Relaxed structures from a DFT study of an adlayer of CHC on Ir(111)

They can include metastable forms and reference structures, such as a clean host or a free molecule. Learned potentials proposed many of the starting structures, and made any amorphous part.

A slab (C2HIr96), relaxed in rev-vdW-DF2 with the first 64 atoms held:
99
Lattice="10.9144 0 0 -5.4572 9.4522 0 0 0 30" pbc="T T F"
Ir 1.364 0.788 6
Ir 4.093 0.788 6
Ir 6.822 0.788 6
Ir 9.55 0.788 6
Ir 0 3.151 6
Ir 2.729 3.151 6
Ir 5.457 3.151 6
Ir 8.186 3.151 6
Ir -1.364 5.514 6
Ir 1.364 5.514 6
Ir 4.093 5.514 6
Ir 6.822 5.514 6
Ir -2.729 7.877 6
Ir 0 7.877 6
Ir 2.729 7.877 6
Ir 5.457 7.877 6
Ir 0 0 8.228
Ir 2.729 0 8.228
Ir 5.457 0 8.228
Ir 8.186 0 8.228
Ir -1.364 2.363 8.228
Ir 1.364 2.363 8.228
Ir 4.093 2.363 8.228
Ir 6.822 2.363 8.228
Ir -2.729 4.726 8.228
Ir 0 4.726 8.228
Ir 2.729 4.726 8.228
Ir 5.457 4.726 8.228
Ir -4.093 7.089 8.228
Ir -1.364 7.089 8.228
Ir 1.364 7.089 8.228
Ir 4.093 7.089 8.228
Ir 0 1.575 10.456
Ir 2.729 1.575 10.456
Ir 5.457 1.575 10.456
Ir 8.186 1.575 10.456
Ir -1.364 3.938 10.456
Ir 1.364 3.938 10.456
Ir 4.093 3.938 10.456
Ir 6.822 3.938 10.456
Ir -2.729 6.301 10.456
Ir 0 6.301 10.456
Ir 2.729 6.301 10.456
Ir 5.457 6.301 10.456
Ir -4.093 8.665 10.456
Ir -1.364 8.665 10.456
Ir 1.364 8.665 10.456
Ir 4.093 8.665 10.456
Ir 1.364 0.788 12.684
Ir 4.093 0.788 12.684
Ir 6.822 0.788 12.684
Ir 9.55 0.788 12.684
Ir 0 3.151 12.684
Ir 2.729 3.151 12.684
Ir 5.457 3.151 12.684
Ir 8.186 3.151 12.684
Ir -1.364 5.514 12.684
Ir 1.364 5.514 12.684
Ir 4.093 5.514 12.684
Ir 6.822 5.514 12.684
Ir -2.729 7.877 12.684
Ir 0 7.877 12.684
Ir 2.729 7.877 12.684
Ir 5.457 7.877 12.684
Ir -1.359 2.354 14.892
Ir 1.364 2.359 14.899
Ir 4.096 2.368 14.898
Ir 6.825 2.358 14.905
Ir -2.724 4.72 14.893
Ir 0.008 4.722 14.894
Ir 2.739 4.733 14.913
Ir 5.463 4.732 14.907
Ir -1.363 7.082 14.906
Ir 1.38 7.078 14.91
Ir 4.096 7.088 14.886
Ir 6.813 7.073 14.91
Ir -2.735 9.44 14.893
Ir 0.012 9.44 14.895
Ir 2.739 9.439 14.91
Ir 5.455 9.435 14.917
Ir 0.018 1.577 17.08
Ir 2.739 1.558 17.078
Ir 5.465 1.557 17.079
Ir 8.194 1.581 17.08
Ir -1.349 3.927 17.08
Ir 1.361 3.912 17.083
Ir 4.109 3.867 17.079
Ir 6.856 3.906 17.085
Ir -2.708 6.282 17.085
Ir 0.007 6.281 17.08
Ir -4.044 8.665 17.077
Ir -1.355 8.655 17.078
Ir 1.334 8.669 17.077
Ir 5.523 6.239 17.193
Ir 2.694 6.253 17.186
Ir 4.1 8.745 17.175
C 4.108 7.335 18.455
C 4.112 6.018 18.806
H 4.108 5.454 19.735

A slab (C2HIr96), relaxed in rev-vdW-DF2 with the first 64 atoms held:
99
Lattice="10.9144 0 0 -5.4572 9.4522 0 0 0 30" pbc="T T F"
Ir 1.364 0.788 6
Ir 4.093 0.788 6
Ir 6.822 0.788 6
Ir 9.55 0.788 6
Ir 0 3.151 6
Ir 2.729 3.151 6
Ir 5.457 3.151 6
Ir 8.186 3.151 6
Ir -1.364 5.514 6
Ir 1.364 5.514 6
Ir 4.093 5.514 6
Ir 6.822 5.514 6
Ir -2.729 7.877 6
Ir 0 7.877 6
Ir 2.729 7.877 6
Ir 5.457 7.877 6
Ir 0 0 8.228
Ir 2.729 0 8.228
Ir 5.457 0 8.228
Ir 8.186 0 8.228
Ir -1.364 2.363 8.228
Ir 1.364 2.363 8.228
Ir 4.093 2.363 8.228
Ir 6.822 2.363 8.228
Ir -2.729 4.726 8.228
Ir 0 4.726 8.228
Ir 2.729 4.726 8.228
Ir 5.457 4.726 8.228
Ir -4.093 7.089 8.228
Ir -1.364 7.089 8.228
Ir 1.364 7.089 8.228
Ir 4.093 7.089 8.228
Ir 0 1.575 10.456
Ir 2.729 1.575 10.456
Ir 5.457 1.575 10.456
Ir 8.186 1.575 10.456
Ir -1.364 3.938 10.456
Ir 1.364 3.938 10.456
Ir 4.093 3.938 10.456
Ir 6.822 3.938 10.456
Ir -2.729 6.301 10.456
Ir 0 6.301 10.456
Ir 2.729 6.301 10.456
Ir 5.457 6.301 10.456
Ir -4.093 8.665 10.456
Ir -1.364 8.665 10.456
Ir 1.364 8.665 10.456
Ir 4.093 8.665 10.456
Ir 1.364 0.788 12.684
Ir 4.093 0.788 12.684
Ir 6.822 0.788 12.684
Ir 9.55 0.788 12.684
Ir 0 3.151 12.684
Ir 2.729 3.151 12.684
Ir 5.457 3.151 12.684
Ir 8.186 3.151 12.684
Ir -1.364 5.514 12.684
Ir 1.364 5.514 12.684
Ir 4.093 5.514 12.684
Ir 6.822 5.514 12.684
Ir -2.729 7.877 12.684
Ir 0 7.877 12.684
Ir 2.729 7.877 12.684
Ir 5.457 7.877 12.684
Ir 2.733 0.002 14.894
Ir 5.458 0.001 14.897
Ir 8.189 -0.001 14.894
Ir -1.361 2.366 14.891
Ir 1.373 2.371 14.898
Ir 4.099 2.379 14.91
Ir 6.822 2.369 14.899
Ir -2.73 4.731 14.9
Ir 0.01 4.732 14.9
Ir 2.744 4.731 14.909
Ir 5.453 4.728 14.907
Ir -1.363 7.092 14.901
Ir 1.381 7.086 14.916
Ir 4.096 7.079 14.898
Ir 6.809 7.079 14.919
Ir -5.453 9.449 14.896
Ir 0.02 1.58 17.078
Ir 2.739 1.565 17.073
Ir 5.471 1.559 17.075
Ir 8.197 1.583 17.078
Ir -1.35 3.944 17.08
Ir 1.33 3.926 17.081
Ir 6.882 3.92 17.085
Ir -2.718 6.305 17.081
Ir 0.012 6.304 17.081
Ir -4.071 8.677 17.078
Ir -1.358 8.665 17.078
Ir 1.362 8.684 17.078
Ir 4.1 8.735 17.074
Ir 4.115 3.825 17.183
Ir 2.696 6.371 17.218
Ir 5.504 6.362 17.205
C 4.1 5.214 18.477
C 4.103 6.52 18.831
H 4.105 7.104 19.747

A slab (C2HIr96), relaxed in rev-vdW-DF2 with the first 64 atoms held:
99
Lattice="10.9144 0 0 -5.4572 9.4522 0 0 0 30" pbc="T T F"
Ir 1.364 0.788 6
Ir 4.093 0.788 6
Ir 6.822 0.788 6
Ir 9.55 0.788 6
Ir 0 3.151 6
Ir 2.729 3.151 6
Ir 5.457 3.151 6
Ir 8.186 3.151 6
Ir -1.364 5.514 6
Ir 1.364 5.514 6
Ir 4.093 5.514 6
Ir 6.822 5.514 6
Ir -2.729 7.877 6
Ir 0 7.877 6
Ir 2.729 7.877 6
Ir 5.457 7.877 6
Ir 0 0 8.228
Ir 2.729 0 8.228
Ir 5.457 0 8.228
Ir 8.186 0 8.228
Ir -1.364 2.363 8.228
Ir 1.364 2.363 8.228
Ir 4.093 2.363 8.228
Ir 6.822 2.363 8.228
Ir -2.729 4.726 8.228
Ir 0 4.726 8.228
Ir 2.729 4.726 8.228
Ir 5.457 4.726 8.228
Ir -4.093 7.089 8.228
Ir -1.364 7.089 8.228
Ir 1.364 7.089 8.228
Ir 4.093 7.089 8.228
Ir 0 1.575 10.456
Ir 2.729 1.575 10.456
Ir 5.457 1.575 10.456
Ir 8.186 1.575 10.456
Ir -1.364 3.938 10.456
Ir 1.364 3.938 10.456
Ir 4.093 3.938 10.456
Ir 6.822 3.938 10.456
Ir -2.729 6.301 10.456
Ir 0 6.301 10.456
Ir 2.729 6.301 10.456
Ir 5.457 6.301 10.456
Ir -4.093 8.665 10.456
Ir -1.364 8.665 10.456
Ir 1.364 8.665 10.456
Ir 4.093 8.665 10.456
Ir 1.364 0.788 12.684
Ir 4.093 0.788 12.684
Ir 6.822 0.788 12.684
Ir 9.55 0.788 12.684
Ir 0 3.151 12.684
Ir 2.729 3.151 12.684
Ir 5.457 3.151 12.684
Ir 8.186 3.151 12.684
Ir -1.364 5.514 12.684
Ir 1.364 5.514 12.684
Ir 4.093 5.514 12.684
Ir 6.822 5.514 12.684
Ir -2.729 7.877 12.684
Ir 0 7.877 12.684
Ir 2.729 7.877 12.684
Ir 5.457 7.877 12.684
Ir 0.003 0.005 14.898
Ir -1.354 2.369 14.913
Ir 1.37 2.369 14.907
Ir 4.097 2.357 14.893
Ir 6.83 2.358 14.894
Ir -2.713 4.715 14.91
Ir 0.003 4.724 14.886
Ir 2.72 4.709 14.91
Ir 5.459 4.718 14.906
Ir -4.081 7.076 14.895
Ir -1.354 7.075 14.911
Ir 1.362 7.071 14.917
Ir 4.086 7.076 14.893
Ir -2.725 9.447 14.905
Ir 0.006 9.443 14.891
Ir 2.728 9.447 14.899
Ir 0.017 1.503 17.079
Ir 2.763 1.542 17.085
Ir 8.182 1.548 17.083
Ir 5.472 1.563 17.08
Ir 4.113 3.918 17.084
Ir 6.829 3.917 17.08
Ir -2.759 6.305 17.077
Ir 2.778 6.301 17.077
Ir 5.466 6.291 17.078
Ir -4.085 8.645 17.079
Ir 4.104 8.646 17.078
Ir -1.356 8.669 17.08
Ir 1.383 8.665 17.08
Ir -1.398 3.889 17.186
Ir 1.43 3.875 17.194
Ir 0.007 6.382 17.176
C 0.015 4.972 18.457
C 0.021 3.655 18.807
H 0.017 3.091 19.736

A slab (C2HIr96), relaxed in rev-vdW-DF2 with the first 64 atoms held:
99
Lattice="10.9144 0 0 -5.4572 9.4522 0 0 0 30" pbc="T T F"
Ir 1.364 0.788 6
Ir 4.093 0.788 6
Ir 6.822 0.788 6
Ir 9.55 0.788 6
Ir 0 3.151 6
Ir 2.729 3.151 6
Ir 5.457 3.151 6
Ir 8.186 3.151 6
Ir -1.364 5.514 6
Ir 1.364 5.514 6
Ir 4.093 5.514 6
Ir 6.822 5.514 6
Ir -2.729 7.877 6
Ir 0 7.877 6
Ir 2.729 7.877 6
Ir 5.457 7.877 6
Ir 0 0 8.228
Ir 2.729 0 8.228
Ir 5.457 0 8.228
Ir 8.186 0 8.228
Ir -1.364 2.363 8.228
Ir 1.364 2.363 8.228
Ir 4.093 2.363 8.228
Ir 6.822 2.363 8.228
Ir -2.729 4.726 8.228
Ir 0 4.726 8.228
Ir 2.729 4.726 8.228
Ir 5.457 4.726 8.228
Ir -4.093 7.089 8.228
Ir -1.364 7.089 8.228
Ir 1.364 7.089 8.228
Ir 4.093 7.089 8.228
Ir 0 1.575 10.456
Ir 2.729 1.575 10.456
Ir 5.457 1.575 10.456
Ir 8.186 1.575 10.456
Ir -1.364 3.938 10.456
Ir 1.364 3.938 10.456
Ir 4.093 3.938 10.456
Ir 6.822 3.938 10.456
Ir -2.729 6.301 10.456
Ir 0 6.301 10.456
Ir 2.729 6.301 10.456
Ir 5.457 6.301 10.456
Ir -4.093 8.665 10.456
Ir -1.364 8.665 10.456
Ir 1.364 8.665 10.456
Ir 4.093 8.665 10.456
Ir 1.364 0.788 12.684
Ir 4.093 0.788 12.684
Ir 6.822 0.788 12.684
Ir 9.55 0.788 12.684
Ir 0 3.151 12.684
Ir 2.729 3.151 12.684
Ir 5.457 3.151 12.684
Ir 8.186 3.151 12.684
Ir -1.364 5.514 12.684
Ir 1.364 5.514 12.684
Ir 4.093 5.514 12.684
Ir 6.822 5.514 12.684
Ir -2.729 7.877 12.684
Ir 0 7.877 12.684
Ir 2.729 7.877 12.684
Ir 5.457 7.877 12.684
Ir 1.361 2.351 14.898
Ir 4.093 2.359 14.894
Ir 6.819 2.36 14.901
Ir 9.55 2.351 14.9
Ir -0.001 4.721 14.891
Ir 2.733 4.724 14.897
Ir 5.459 4.742 14.919
Ir 8.181 4.725 14.9
Ir -1.369 7.086 14.899
Ir 1.366 7.087 14.894
Ir 4.103 7.092 14.898
Ir 6.818 7.092 14.907
Ir -2.74 9.439 14.91
Ir 2.74 9.439 14.916
Ir 5.461 9.436 14.909
Ir 0 9.451 14.897
Ir -0.006 1.611 17.081
Ir 2.743 1.572 17.073
Ir 5.46 1.57 17.078
Ir 8.19 1.564 17.081
Ir -1.362 3.923 17.08
Ir 1.37 3.919 17.078
Ir 4.093 3.913 17.078
Ir 6.824 3.928 17.081
Ir -2.683 6.258 17.086
Ir -0.001 6.288 17.078
Ir 2.671 6.26 17.074
Ir -1.343 8.661 17.075
Ir 1.346 8.657 17.078
Ir 5.429 6.231 17.205
Ir -3.984 8.702 17.182
Ir 4.016 8.658 17.218
C 5.72 8.021 18.477
C 4.59 7.365 18.831
H 4.087 7.07 19.748

A slab (C2HIr96), relaxed in rev-vdW-DF2 with the first 64 atoms held:
99
Lattice="10.9144 0 0 -5.4572 9.4522 0 0 0 30" pbc="T T F"
Ir 1.364 0.788 6
Ir 4.093 0.788 6
Ir 6.822 0.788 6
Ir 9.55 0.788 6
Ir 0 3.151 6
Ir 2.729 3.151 6
Ir 5.457 3.151 6
Ir 8.186 3.151 6
Ir -1.364 5.514 6
Ir 1.364 5.514 6
Ir 4.093 5.514 6
Ir 6.822 5.514 6
Ir -2.729 7.877 6
Ir 0 7.877 6
Ir 2.729 7.877 6
Ir 5.457 7.877 6
Ir 0 0 8.228
Ir 2.729 0 8.228
Ir 5.457 0 8.228
Ir 8.186 0 8.228
Ir -1.364 2.363 8.228
Ir 1.364 2.363 8.228
Ir 4.093 2.363 8.228
Ir 6.822 2.363 8.228
Ir -2.729 4.726 8.228
Ir 0 4.726 8.228
Ir 2.729 4.726 8.228
Ir 5.457 4.726 8.228
Ir -4.093 7.089 8.228
Ir -1.364 7.089 8.228
Ir 1.364 7.089 8.228
Ir 4.093 7.089 8.228
Ir 0 1.575 10.456
Ir 2.729 1.575 10.456
Ir 5.457 1.575 10.456
Ir 8.186 1.575 10.456
Ir -1.364 3.938 10.456
Ir 1.364 3.938 10.456
Ir 4.093 3.938 10.456
Ir 6.822 3.938 10.456
Ir -2.729 6.301 10.456
Ir 0 6.301 10.456
Ir 2.729 6.301 10.456
Ir 5.457 6.301 10.456
Ir -4.093 8.665 10.456
Ir -1.364 8.665 10.456
Ir 1.364 8.665 10.456
Ir 4.093 8.665 10.456
Ir 1.364 0.788 12.684
Ir 4.093 0.788 12.684
Ir 6.822 0.788 12.684
Ir 9.55 0.788 12.684
Ir 0 3.151 12.684
Ir 2.729 3.151 12.684
Ir 5.457 3.151 12.684
Ir 8.186 3.151 12.684
Ir -1.364 5.514 12.684
Ir 1.364 5.514 12.684
Ir 4.093 5.514 12.684
Ir 6.822 5.514 12.684
Ir -2.729 7.877 12.684
Ir 0 7.877 12.684
Ir 2.729 7.877 12.684
Ir 5.457 7.877 12.684
Ir -1.363 2.359 14.895
Ir 1.361 2.365 14.901
Ir 4.092 2.375 14.892
Ir 6.821 2.366 14.905
Ir -2.727 4.725 14.891
Ir 0.004 4.727 14.895
Ir 2.733 4.742 14.918
Ir 5.458 4.738 14.908
Ir -1.367 7.088 14.905
Ir 1.376 7.087 14.907
Ir 4.094 7.088 14.886
Ir 6.812 7.082 14.909
Ir -2.739 9.447 14.892
Ir 0.009 9.447 14.901
Ir 2.736 9.443 14.907
Ir 5.446 9.441 14.917
Ir 0.005 1.577 17.081
Ir 2.734 1.572 17.078
Ir 5.454 1.575 17.079
Ir 8.187 1.596 17.081
Ir -1.352 3.931 17.08
Ir 1.365 3.934 17.081
Ir 4.097 3.897 17.076
Ir 6.842 3.919 17.085
Ir -2.702 6.294 17.085
Ir -0.017 6.29 17.081
Ir -4.056 8.681 17.076
Ir -1.366 8.667 17.079
Ir 1.313 8.694 17.08
Ir 5.558 6.244 17.183
Ir 2.677 6.283 17.189
Ir 4.082 8.718 17.188
C 4.329 6.95 18.454
C 3.193 7.61 18.816
H 2.708 7.889 19.749

A slab (C4H2Ir96), relaxed in rev-vdW-DF2 with the first 64 atoms held:
102
Lattice="10.9144 0 0 -5.4572 9.4522 0 0 0 30" pbc="T T F"
Ir 1.364 0.788 6
Ir 4.093 0.788 6
Ir 6.822 0.788 6
Ir 9.55 0.788 6
Ir 0 3.151 6
Ir 2.729 3.151 6
Ir 5.457 3.151 6
Ir 8.186 3.151 6
Ir -1.364 5.514 6
Ir 1.364 5.514 6
Ir 4.093 5.514 6
Ir 6.822 5.514 6
Ir -2.729 7.877 6
Ir 0 7.877 6
Ir 2.729 7.877 6
Ir 5.457 7.877 6
Ir 0 0 8.228
Ir 2.729 0 8.228
Ir 5.457 0 8.228
Ir 8.186 0 8.228
Ir -1.364 2.363 8.228
Ir 1.364 2.363 8.228
Ir 4.093 2.363 8.228
Ir 6.822 2.363 8.228
Ir -2.729 4.726 8.228
Ir 0 4.726 8.228
Ir 2.729 4.726 8.228
Ir 5.457 4.726 8.228
Ir -4.093 7.089 8.228
Ir -1.364 7.089 8.228
Ir 1.364 7.089 8.228
Ir 4.093 7.089 8.228
Ir 0 1.575 10.456
Ir 2.729 1.575 10.456
Ir 5.457 1.575 10.456
Ir 8.186 1.575 10.456
Ir -1.364 3.938 10.456
Ir 1.364 3.938 10.456
Ir 4.093 3.938 10.456
Ir 6.822 3.938 10.456
Ir -2.729 6.301 10.456
Ir 0 6.301 10.456
Ir 2.729 6.301 10.456
Ir 5.457 6.301 10.456
Ir -4.093 8.665 10.456
Ir -1.364 8.665 10.456
Ir 1.364 8.665 10.456
Ir 4.093 8.665 10.456
Ir 1.364 0.788 12.684
Ir 4.093 0.788 12.684
Ir 6.822 0.788 12.684
Ir 9.55 0.788 12.684
Ir 0 3.151 12.684
Ir 2.729 3.151 12.684
Ir 5.457 3.151 12.684
Ir 8.186 3.151 12.684
Ir -1.364 5.514 12.684
Ir 1.364 5.514 12.684
Ir 4.093 5.514 12.684
Ir 6.822 5.514 12.684
Ir -2.729 7.877 12.684
Ir 0 7.877 12.684
Ir 2.729 7.877 12.684
Ir 5.457 7.877 12.684
Ir 8.208 0.004 14.901
Ir 1.359 2.345 14.904
Ir -1.36 2.364 14.883
Ir 4.094 2.358 14.902
Ir 6.842 2.365 14.902
Ir -2.715 4.733 14.922
Ir -0.003 4.711 14.909
Ir 2.727 4.716 14.884
Ir 5.476 4.728 14.909
Ir -4.091 7.085 14.887
Ir -1.367 7.075 14.896
Ir 1.365 7.084 14.9
Ir 4.107 7.092 14.906
Ir -2.73 9.439 14.902
Ir 0.003 9.445 14.887
Ir -5.437 9.45 14.92
Ir 2.755 1.573 17.083
Ir 5.471 1.562 17.075
Ir 1.413 3.938 17.072
Ir 4.095 3.915 17.073
Ir 6.799 3.907 17.069
Ir 0.042 6.295 17.082
Ir 2.722 6.285 17.075
Ir 1.37 8.647 17.075
Ir 4.074 8.626 17.07
Ir -1.293 8.682 17.067
Ir 0.068 1.528 17.188
Ir 8.151 1.536 17.183
Ir -1.338 4.013 17.172
Ir 5.382 6.242 17.176
Ir -2.658 6.3 17.195
Ir -4.04 8.677 17.18
C -1.36 2.603 18.456
C 6.576 6.923 18.488
C 9.583 1.283 18.799
C -3.199 7.58 18.832
H 9.575 0.72 19.73
H -2.698 7.871 19.751

A slab (C4H2Ir96), relaxed in rev-vdW-DF2 with the first 64 atoms held:
102
Lattice="10.9144 0 0 -5.4572 9.4522 0 0 0 30" pbc="T T F"
Ir 1.364 0.788 6
Ir 4.093 0.788 6
Ir 6.822 0.788 6
Ir 9.55 0.788 6
Ir 0 3.151 6
Ir 2.729 3.151 6
Ir 5.457 3.151 6
Ir 8.186 3.151 6
Ir -1.364 5.514 6
Ir 1.364 5.514 6
Ir 4.093 5.514 6
Ir 6.822 5.514 6
Ir -2.729 7.877 6
Ir 0 7.877 6
Ir 2.729 7.877 6
Ir 5.457 7.877 6
Ir 0 0 8.228
Ir 2.729 0 8.228
Ir 5.457 0 8.228
Ir 8.186 0 8.228
Ir -1.364 2.363 8.228
Ir 1.364 2.363 8.228
Ir 4.093 2.363 8.228
Ir 6.822 2.363 8.228
Ir -2.729 4.726 8.228
Ir 0 4.726 8.228
Ir 2.729 4.726 8.228
Ir 5.457 4.726 8.228
Ir -4.093 7.089 8.228
Ir -1.364 7.089 8.228
Ir 1.364 7.089 8.228
Ir 4.093 7.089 8.228
Ir 0 1.575 10.456
Ir 2.729 1.575 10.456
Ir 5.457 1.575 10.456
Ir 8.186 1.575 10.456
Ir -1.364 3.938 10.456
Ir 1.364 3.938 10.456
Ir 4.093 3.938 10.456
Ir 6.822 3.938 10.456
Ir -2.729 6.301 10.456
Ir 0 6.301 10.456
Ir 2.729 6.301 10.456
Ir 5.457 6.301 10.456
Ir -4.093 8.665 10.456
Ir -1.364 8.665 10.456
Ir 1.364 8.665 10.456
Ir 4.093 8.665 10.456
Ir 1.364 0.788 12.684
Ir 4.093 0.788 12.684
Ir 6.822 0.788 12.684
Ir 9.55 0.788 12.684
Ir 0 3.151 12.684
Ir 2.729 3.151 12.684
Ir 5.457 3.151 12.684
Ir 8.186 3.151 12.684
Ir -1.364 5.514 12.684
Ir 1.364 5.514 12.684
Ir 4.093 5.514 12.684
Ir 6.822 5.514 12.684
Ir -2.729 7.877 12.684
Ir 0 7.877 12.684
Ir 2.729 7.877 12.684
Ir 5.457 7.877 12.684
Ir 8.192 0.004 14.923
Ir 10.908 0 14.926
Ir 1.355 2.356 14.902
Ir 4.089 2.368 14.898
Ir 6.832 2.357 14.906
Ir 9.553 2.356 14.879
Ir -2.723 4.716 14.897
Ir -0.009 4.711 14.911
Ir 2.724 4.73 14.899
Ir 5.468 4.73 14.903
Ir -1.365 7.079 14.898
Ir 1.376 7.081 14.914
Ir 4.092 7.097 14.879
Ir 6.805 7.077 14.914
Ir -2.737 9.44 14.881
Ir 0.012 9.443 14.887
Ir 2.757 1.557 17.078
Ir 5.439 1.554 17.077
Ir 1.388 3.937 17.069
Ir 4.097 3.877 17.072
Ir 6.793 3.94 17.075
Ir -2.72 6.309 17.083
Ir -0.003 6.291 17.077
Ir -4.035 8.655 17.075
Ir -1.356 8.655 17.075
Ir 1.322 8.679 17.073
Ir 4.094 8.708 17.149
Ir 0.108 1.521 17.18
Ir 8.132 1.571 17.179
Ir -1.365 3.986 17.189
Ir 2.685 6.262 17.189
Ir 5.5 6.254 17.19
C -1.094 2.269 18.457
C 4.078 7.346 18.479
C 8.639 2.841 18.819
C 4.103 6.026 18.813
H 4.095 5.45 19.735
H 8.158 3.128 19.751

A slab (C4H2Ir96), relaxed in rev-vdW-DF2 with the first 64 atoms held:
102
Lattice="10.9144 0 0 -5.4572 9.4522 0 0 0 30" pbc="T T F"
Ir 1.364 0.788 6
Ir 4.093 0.788 6
Ir 6.822 0.788 6
Ir 9.55 0.788 6
Ir 0 3.151 6
Ir 2.729 3.151 6
Ir 5.457 3.151 6
Ir 8.186 3.151 6
Ir -1.364 5.514 6
Ir 1.364 5.514 6
Ir 4.093 5.514 6
Ir 6.822 5.514 6
Ir -2.729 7.877 6
Ir 0 7.877 6
Ir 2.729 7.877 6
Ir 5.457 7.877 6
Ir 0 0 8.228
Ir 2.729 0 8.228
Ir 5.457 0 8.228
Ir 8.186 0 8.228
Ir -1.364 2.363 8.228
Ir 1.364 2.363 8.228
Ir 4.093 2.363 8.228
Ir 6.822 2.363 8.228
Ir -2.729 4.726 8.228
Ir 0 4.726 8.228
Ir 2.729 4.726 8.228
Ir 5.457 4.726 8.228
Ir -4.093 7.089 8.228
Ir -1.364 7.089 8.228
Ir 1.364 7.089 8.228
Ir 4.093 7.089 8.228
Ir 0 1.575 10.456
Ir 2.729 1.575 10.456
Ir 5.457 1.575 10.456
Ir 8.186 1.575 10.456
Ir -1.364 3.938 10.456
Ir 1.364 3.938 10.456
Ir 4.093 3.938 10.456
Ir 6.822 3.938 10.456
Ir -2.729 6.301 10.456
Ir 0 6.301 10.456
Ir 2.729 6.301 10.456
Ir 5.457 6.301 10.456
Ir -4.093 8.665 10.456
Ir -1.364 8.665 10.456
Ir 1.364 8.665 10.456
Ir 4.093 8.665 10.456
Ir 1.364 0.788 12.684
Ir 4.093 0.788 12.684
Ir 6.822 0.788 12.684
Ir 9.55 0.788 12.684
Ir 0 3.151 12.684
Ir 2.729 3.151 12.684
Ir 5.457 3.151 12.684
Ir 8.186 3.151 12.684
Ir -1.364 5.514 12.684
Ir 1.364 5.514 12.684
Ir 4.093 5.514 12.684
Ir 6.822 5.514 12.684
Ir -2.729 7.877 12.684
Ir 0 7.877 12.684
Ir 2.729 7.877 12.684
Ir 5.457 7.877 12.684
Ir 1.357 2.344 14.91
Ir 4.088 2.348 14.886
Ir -1.356 2.359 14.916
Ir 6.836 2.358 14.902
Ir -0.009 4.704 14.902
Ir 2.724 4.715 14.901
Ir 5.471 4.718 14.907
Ir 8.186 4.721 14.884
Ir -4.085 7.085 14.916
Ir -1.371 7.071 14.91
Ir 1.36 7.074 14.886
Ir 4.108 7.085 14.903
Ir -2.738 9.43 14.902
Ir -0.004 9.441 14.901
Ir 2.742 9.444 14.907
Ir 5.457 9.447 14.884
Ir 5.448 1.545 17.074
Ir 8.153 1.516 17.067
Ir 2.772 1.569 17.072
Ir 1.384 3.925 17.081
Ir 4.095 3.907 17.076
Ir 5.424 6.242 17.067
Ir 0.044 6.295 17.072
Ir 2.72 6.271 17.074
Ir 1.366 8.633 17.076
Ir -1.344 8.651 17.081
Ir 0.029 1.623 17.165
Ir -1.321 3.897 17.187
Ir 6.781 3.881 17.193
Ir -2.7 6.349 17.165
Ir -4.049 8.623 17.187
Ir 4.052 8.607 17.193
C -0.02 0.251 18.482
C -2.749 4.977 18.482
C 8.212 3.654 18.811
C 5.483 8.38 18.811
H 8.219 3.075 19.732
H 5.49 7.802 19.732

A slab (C6H3Ir96), relaxed in rev-vdW-DF2 with the first 64 atoms held:
105
Lattice="10.9144 0 0 -5.4572 9.4522 0 0 0 30" pbc="T T F"
Ir 1.364 0.788 6
Ir 4.093 0.788 6
Ir 6.822 0.788 6
Ir 9.55 0.788 6
Ir 0 3.151 6
Ir 2.729 3.151 6
Ir 5.457 3.151 6
Ir 8.186 3.151 6
Ir -1.364 5.514 6
Ir 1.364 5.514 6
Ir 4.093 5.514 6
Ir 6.822 5.514 6
Ir -2.729 7.877 6
Ir 0 7.877 6
Ir 2.729 7.877 6
Ir 5.457 7.877 6
Ir 0 0 8.228
Ir 2.729 0 8.228
Ir 5.457 0 8.228
Ir 8.186 0 8.228
Ir -1.364 2.363 8.228
Ir 1.364 2.363 8.228
Ir 4.093 2.363 8.228
Ir 6.822 2.363 8.228
Ir -2.729 4.726 8.228
Ir 0 4.726 8.228
Ir 2.729 4.726 8.228
Ir 5.457 4.726 8.228
Ir -4.093 7.089 8.228
Ir -1.364 7.089 8.228
Ir 1.364 7.089 8.228
Ir 4.093 7.089 8.228
Ir 0 1.575 10.456
Ir 2.729 1.575 10.456
Ir 5.457 1.575 10.456
Ir 8.186 1.575 10.456
Ir -1.364 3.938 10.456
Ir 1.364 3.938 10.456
Ir 4.093 3.938 10.456
Ir 6.822 3.938 10.456
Ir -2.729 6.301 10.456
Ir 0 6.301 10.456
Ir 2.729 6.301 10.456
Ir 5.457 6.301 10.456
Ir -4.093 8.665 10.456
Ir -1.364 8.665 10.456
Ir 1.364 8.665 10.456
Ir 4.093 8.665 10.456
Ir 1.364 0.788 12.684
Ir 4.093 0.788 12.684
Ir 6.822 0.788 12.684
Ir 9.55 0.788 12.684
Ir 0 3.151 12.684
Ir 2.729 3.151 12.684
Ir 5.457 3.151 12.684
Ir 8.186 3.151 12.684
Ir -1.364 5.514 12.684
Ir 1.364 5.514 12.684
Ir 4.093 5.514 12.684
Ir 6.822 5.514 12.684
Ir -2.729 7.877 12.684
Ir 0 7.877 12.684
Ir 2.729 7.877 12.684
Ir 5.457 7.877 12.684
Ir 8.192 0.009 14.921
Ir -1.351 2.353 14.869
Ir 1.37 2.351 14.911
Ir 4.084 2.36 14.905
Ir 6.826 2.355 14.902
Ir -2.719 4.729 14.887
Ir -0.008 4.715 14.917
Ir 2.727 4.729 14.891
Ir 5.467 4.732 14.899
Ir -1.362 7.103 14.912
Ir 1.379 7.084 14.907
Ir 4.098 7.1 14.872
Ir 6.816 7.085 14.919
Ir -2.736 9.444 14.87
Ir 0.006 9.44 14.889
Ir -5.452 9.451 14.943
Ir 5.489 1.585 17.066
Ir 1.399 3.949 17.065
Ir 4.107 3.903 17.065
Ir 6.801 3.943 17.068
Ir -2.71 6.268 17.071
Ir 0.01 6.29 17.079
Ir 1.351 8.671 17.071
Ir 4.088 8.706 17.149
Ir 0.061 1.554 17.159
Ir 2.767 1.611 17.183
Ir 8.145 1.579 17.178
Ir -1.361 3.981 17.187
Ir 5.5 6.245 17.185
Ir 2.688 6.269 17.19
Ir -4.116 8.625 17.15
Ir -1.298 8.634 17.193
C -1.081 2.286 18.497
C 4.032 7.346 18.486
C -2.909 9.227 18.497
C 3.622 0.549 18.822
C 8.637 2.844 18.828
C 4.139 6.027 18.814
H 4.125 0.831 19.742
H 8.143 3.139 19.75
H 4.129 5.453 19.737
